Relaxed structures: In0.3125Ga0.6875As0.625P0.375/AlAs on GaAs(001)

Each layer is strained to the substrate's lattice, and an alloy is one quasirandom cell.

A superlattice of the two layers (Al24As39Ga15In9P9), relaxed in r2SCAN:
96
Lattice="7.9917 0 0 0 7.9917 0 0 0 34.3268" pbc="T T T"
In 0.025 7.973 0.612
Ga 3.965 7.983 0.642
Ga 0.017 4.018 0.653
Ga 3.978 4.006 0.711
P 6.024 3.991 1.948
P 1.967 4.074 2.044
As 5.906 0.011 2.07
As 2.079 7.897 2.173
In 1.955 2.068 3.599
In 6.048 2.079 3.594
Ga 1.987 5.899 3.563
In 6.012 5.917 3.564
As 4.004 2.103 5.144
As 3.906 5.865 5.051
As 0.093 5.983 5.13
P 0.004 2.004 5.202
Ga 0.019 0.04 6.54
Ga 0.015 3.956 6.534
Ga 3.984 4.008 6.587
In 3.985 7.956 6.574
As 1.994 3.982 7.971
As 5.999 3.997 7.953
As 1.895 0.015 8.091
As 6.101 0.005 8.069
Ga 1.994 2.047 9.449
Ga 5.998 2.046 9.448
Ga 1.942 5.948 9.4
Ga 6.052 5.951 9.402
P 0.013 2.128 10.748
P 0.003 5.864 10.731
P 3.98 2.024 10.787
As 3.995 5.984 10.763
Ga 3.974 0.046 12.117
In 0.021 7.983 12.088
Ga 0.014 4.007 12.179
Ga 3.983 3.969 12.188
As 5.906 0.025 13.548
P 6.001 3.98 13.459
P 1.994 4.067 13.545
As 2.084 7.918 13.635
Ga 2.021 5.923 15.03
In 5.974 5.931 15.044
In 1.974 2.063 15.096
In 6.025 2.069 15.102
As 0.098 5.977 16.548
As 3.899 5.956 16.592
P 0.005 2.016 16.672
As 3.996 2.025 16.697
Al 0.02 0.019 17.945
Al 0.02 3.979 17.98
Al 3.976 7.967 17.994
Al 3.977 4.015 18.057
As 1.985 0 19.41
As 1.978 3.995 19.446
As 6.014 4.014 19.404
As 6.007 7.972 19.368
Al 1.994 1.99 20.833
Al 5.997 1.99 20.789
Al 1.986 6.001 20.832
Al 6.006 6.001 20.82
As 4.006 1.995 22.222
As 7.98 1.994 22.229
As 3.999 5.997 22.225
As 7.988 5.998 22.247
Al 3.999 0.001 23.641
Al 7.987 0.004 23.647
Al 3.999 3.996 23.638
Al 7.987 3.992 23.644
As 1.996 0.002 25.05
As 5.994 0 25.055
As 1.997 3.995 25.054
As 5.993 3.996 25.059
Al 1.993 1.994 26.465
Al 5.996 1.994 26.465
Al 1.993 5.999 26.466
Al 5.996 5.999 26.467
As 3.996 1.984 27.865
As 7.989 1.992 27.887
As 3.996 6.008 27.87
As 7.988 6 27.89
Al 3.998 3.993 29.247
Al 3.997 0.003 29.302
Al 7.986 0.003 29.316
Al 7.986 3.994 29.294
As 2.004 0.002 30.723
As 5.984 0.009 30.74
As 2.022 3.995 30.663
As 5.965 3.987 30.683
Al 2.018 2.026 32.104
Al 5.967 2.024 32.145
Al 2.025 5.967 32.099
Al 5.963 5.968 32.11
As 0.003 5.887 33.434
As 0.018 2.106 33.475
As 3.967 2.017 33.585
As 3.989 5.976 33.562
